Relaxed structures from a DFT study of interstitial C at the coherent twin boundary on (10-12) in Ru (P63/mmc)

They can include metastable forms and reference structures, such as a clean host or a free molecule. Learned potentials proposed many of the starting structures, and made any amorphous part.

A guest at one site (CRu264), relaxed in r2SCAN:
265
Lattice="8.1128 -6.3332 0 8.1128 6.3332 0 0 0 34.8499" pbc="T T T"
Ru 2.714 -0.411 0.442
Ru 5.415 -0.395 0.446
Ru 13.515 -0.395 0.446
Ru 8.104 5.922 0.442
Ru 8.117 -0.393 0.453
Ru 10.813 -0.393 0.453
Ru 8.029 -4.133 0.911
Ru 10.901 -4.133 0.911
Ru 5.412 -4.141 0.97
Ru 5.406 2.192 0.97
Ru 8.115 2.186 0.971
Ru 10.815 2.186 0.971
Ru 4.057 -2.142 2.014
Ru 6.727 -2.107 2.015
Ru 12.203 -2.107 2.015
Ru 9.465 -2.027 1.971
Ru 6.761 4.191 2.014
Ru 9.465 4.171 2.006
C 9.465 -3.998 2.304
Ru 1.352 0.359 2.597
Ru 4.091 0.432 2.556
Ru 14.839 0.432 2.556
Ru 6.76 0.467 2.559
Ru 9.465 0.489 2.568
Ru 12.17 0.467 2.559
Ru 5.414 -3.859 3.627
Ru 5.404 2.474 3.627
Ru 8.116 2.479 3.62
Ru 10.815 2.479 3.62
Ru 8.023 -3.87 3.687
Ru 10.907 -3.87 3.687
Ru 2.701 -1.271 4.114
Ru 5.404 -1.27 4.123
Ru 8.106 -1.253 4.122
Ru 10.824 -1.253 4.122
Ru 13.526 -1.27 4.123
Ru 8.117 5.062 4.114
Ru 1.352 0.706 5.238
Ru 4.059 0.724 5.192
Ru 6.76 0.722 5.199
Ru 9.465 0.725 5.194
Ru 12.17 0.722 5.199
Ru 14.872 0.724 5.192
Ru 4.059 -3.035 5.733
Ru 6.758 3.298 5.733
Ru 9.465 3.303 5.733
Ru 6.747 -3.016 5.769
Ru 9.465 -3.024 5.761
Ru 12.183 -3.016 5.769
Ru 2.71 -1.036 6.702
Ru 5.406 -1.033 6.705
Ru 8.113 -1.029 6.698
Ru 10.817 -1.029 6.698
Ru 13.525 -1.033 6.705
Ru 8.107 5.297 6.702
Ru 5.411 1.691 7.344
Ru 8.115 1.695 7.339
Ru 10.815 1.695 7.339
Ru 13.519 1.691 7.344
Ru 8.115 -4.64 7.351
Ru 2.702 1.693 7.351
Ru 9.465 3.584 8.65
Ru 4.056 -2.748 8.655
Ru 6.759 -2.748 8.651
Ru 9.465 -2.75 8.656
Ru 12.171 -2.748 8.651
Ru 1.352 -0.162 8.652
Ru 4.057 -0.16 8.653
Ru 6.763 -0.158 8.653
Ru 9.465 -0.158 8.652
Ru 12.167 -0.158 8.653
Ru 14.873 -0.16 8.653
Ru 6.761 3.585 8.655
Ru 8.113 -4.64 9.962
Ru 2.704 1.693 9.962
Ru 5.409 1.692 9.961
Ru 8.113 1.692 9.958
Ru 10.817 1.692 9.958
Ru 13.522 1.692 9.961
Ru 2.704 -1.039 10.601
Ru 5.409 -1.039 10.6
Ru 8.113 -1.038 10.6
Ru 10.817 -1.038 10.6
Ru 13.521 -1.039 10.6
Ru 8.113 5.295 10.601
Ru 4.057 -3.035 11.567
Ru 6.761 -3.035 11.57
Ru 9.465 -3.035 11.569
Ru 12.169 -3.035 11.57
Ru 6.761 3.299 11.567
Ru 9.465 3.298 11.568
Ru 1.352 0.718 12.099
Ru 4.057 0.718 12.098
Ru 6.761 0.718 12.099
Ru 9.465 0.718 12.098
Ru 12.169 0.718 12.099
Ru 14.873 0.718 12.098
Ru 2.705 -1.272 13.176
Ru 5.408 -1.272 13.176
Ru 8.113 -1.272 13.176
Ru 10.817 -1.272 13.176
Ru 13.522 -1.272 13.176
Ru 8.113 5.061 13.176
Ru 5.409 -3.862 13.67
Ru 8.113 -3.862 13.671
Ru 10.817 -3.862 13.671
Ru 5.409 2.472 13.67
Ru 8.113 2.472 13.67
Ru 10.817 2.472 13.67
Ru 1.352 0.454 14.727
Ru 4.056 0.453 14.727
Ru 6.761 0.454 14.726
Ru 9.465 0.454 14.727
Ru 12.169 0.454 14.726
Ru 14.874 0.453 14.727
Ru 4.056 -2.139 15.267
Ru 6.761 -2.14 15.267
Ru 9.465 -2.139 15.267
Ru 12.169 -2.14 15.267
Ru 6.761 4.194 15.267
Ru 9.465 4.194 15.267
Ru 5.408 -4.147 16.303
Ru 8.113 -4.147 16.303
Ru 10.817 -4.147 16.303
Ru 5.409 2.186 16.303
Ru 8.113 2.186 16.303
Ru 10.817 2.186 16.303
Ru 2.704 -0.398 16.822
Ru 5.409 -0.398 16.822
Ru 8.113 -0.398 16.822
Ru 10.817 -0.398 16.822
Ru 13.522 -0.398 16.822
Ru 8.113 5.935 16.822
Ru 4.057 -2.418 17.887
Ru 6.761 -2.418 17.887
Ru 9.465 -2.418 17.887
Ru 12.169 -2.418 17.887
Ru 6.761 3.915 17.887
Ru 9.465 3.915 17.887
Ru 6.761 -5.002 18.406
Ru 9.465 -5.002 18.406
Ru 4.057 1.331 18.406
Ru 6.761 1.332 18.406
Ru 9.465 1.331 18.406
Ru 12.169 1.332 18.406
Ru 2.704 -0.677 19.442
Ru 5.409 -0.677 19.442
Ru 8.113 -0.677 19.442
Ru 10.817 -0.677 19.442
Ru 13.521 -0.677 19.442
Ru 8.113 5.657 19.442
Ru 5.409 -3.27 19.982
Ru 8.113 -3.27 19.982
Ru 10.817 -3.27 19.982
Ru 5.409 3.064 19.982
Ru 8.113 3.063 19.982
Ru 10.817 3.063 19.982
Ru 1.352 1.045 21.039
Ru 4.057 1.045 21.039
Ru 6.761 1.045 21.039
Ru 9.465 1.046 21.038
Ru 12.169 1.045 21.039
Ru 14.874 1.045 21.039
Ru 4.057 -1.544 21.532
Ru 6.761 -1.544 21.532
Ru 9.465 -1.544 21.532
Ru 12.169 -1.544 21.532
Ru 6.761 4.789 21.532
Ru 9.465 4.789 21.532
Ru 5.409 -3.533 22.61
Ru 8.113 -3.534 22.61
Ru 10.817 -3.534 22.61
Ru 5.409 2.8 22.61
Ru 8.113 2.8 22.61
Ru 10.817 2.8 22.61
Ru 8.113 -6.114 23.141
Ru 2.705 0.219 23.141
Ru 5.409 0.219 23.141
Ru 8.113 0.219 23.141
Ru 10.817 0.219 23.141
Ru 13.521 0.219 23.141
Ru 4.057 -1.778 24.108
Ru 6.761 -1.778 24.108
Ru 9.465 -1.778 24.108
Ru 12.169 -1.778 24.108
Ru 6.761 4.555 24.108
Ru 9.465 4.556 24.108
Ru 6.761 -4.508 24.748
Ru 9.465 -4.509 24.748
Ru 4.056 1.825 24.748
Ru 6.761 1.824 24.749
Ru 9.465 1.825 24.749
Ru 12.169 1.824 24.749
Ru 5.409 -2.656 26.056
Ru 8.114 -2.656 26.056
Ru 10.816 -2.656 26.056
Ru 2.704 -0.067 26.058
Ru 5.409 -0.067 26.056
Ru 8.113 -0.067 26.058
Ru 10.817 -0.067 26.058
Ru 13.521 -0.067 26.056
Ru 5.409 3.677 26.056
Ru 8.113 3.678 26.055
Ru 10.817 3.678 26.055
Ru 8.113 6.266 26.058
Ru 6.761 -4.506 27.365
Ru 9.465 -4.508 27.362
Ru 4.056 1.827 27.365
Ru 6.761 1.826 27.364
Ru 9.465 1.828 27.367
Ru 12.17 1.826 27.364
Ru 4.057 -1.778 28.003
Ru 6.762 -1.778 28.003
Ru 9.465 -1.775 28.005
Ru 12.168 -1.778 28.003
Ru 6.76 4.555 28.003
Ru 9.465 4.552 28.004
Ru 8.115 -6.114 28.969
Ru 2.702 0.219 28.969
Ru 5.41 0.219 28.971
Ru 8.112 0.221 28.973
Ru 10.819 0.221 28.973
Ru 13.52 0.219 28.971
Ru 5.408 -3.531 29.502
Ru 8.113 -3.531 29.501
Ru 10.817 -3.531 29.501
Ru 5.409 2.802 29.502
Ru 8.113 2.801 29.502
Ru 10.817 2.801 29.502
Ru 4.055 -1.543 30.578
Ru 6.76 -1.539 30.58
Ru 9.465 -1.541 30.582
Ru 12.17 -1.539 30.58
Ru 6.762 4.79 30.578
Ru 9.465 4.792 30.584
Ru 1.352 1.049 31.071
Ru 4.058 1.047 31.07
Ru 6.761 1.049 31.073
Ru 9.465 1.048 31.077
Ru 12.169 1.049 31.073
Ru 14.872 1.047 31.07
Ru 5.408 -3.265 32.132
Ru 8.111 -3.269 32.124
Ru 10.819 -3.269 32.124
Ru 5.41 3.068 32.132
Ru 8.115 3.067 32.134
Ru 10.815 3.067 32.134
Ru 2.707 -0.675 32.674
Ru 5.41 -0.672 32.667
Ru 8.109 -0.672 32.672
Ru 10.821 -0.672 32.672
Ru 13.52 -0.672 32.667
Ru 8.111 5.659 32.674
Ru 6.748 -5.011 33.685
Ru 9.465 -5.002 33.694
Ru 4.07 1.322 33.685
Ru 6.758 1.34 33.708
Ru 9.465 1.337 33.708
Ru 12.172 1.34 33.708
Ru 4.058 -2.414 34.231
Ru 6.759 -2.418 34.235
Ru 9.465 -2.396 34.192
Ru 12.171 -2.418 34.235
Ru 6.76 3.919 34.231
Ru 9.465 3.919 34.238
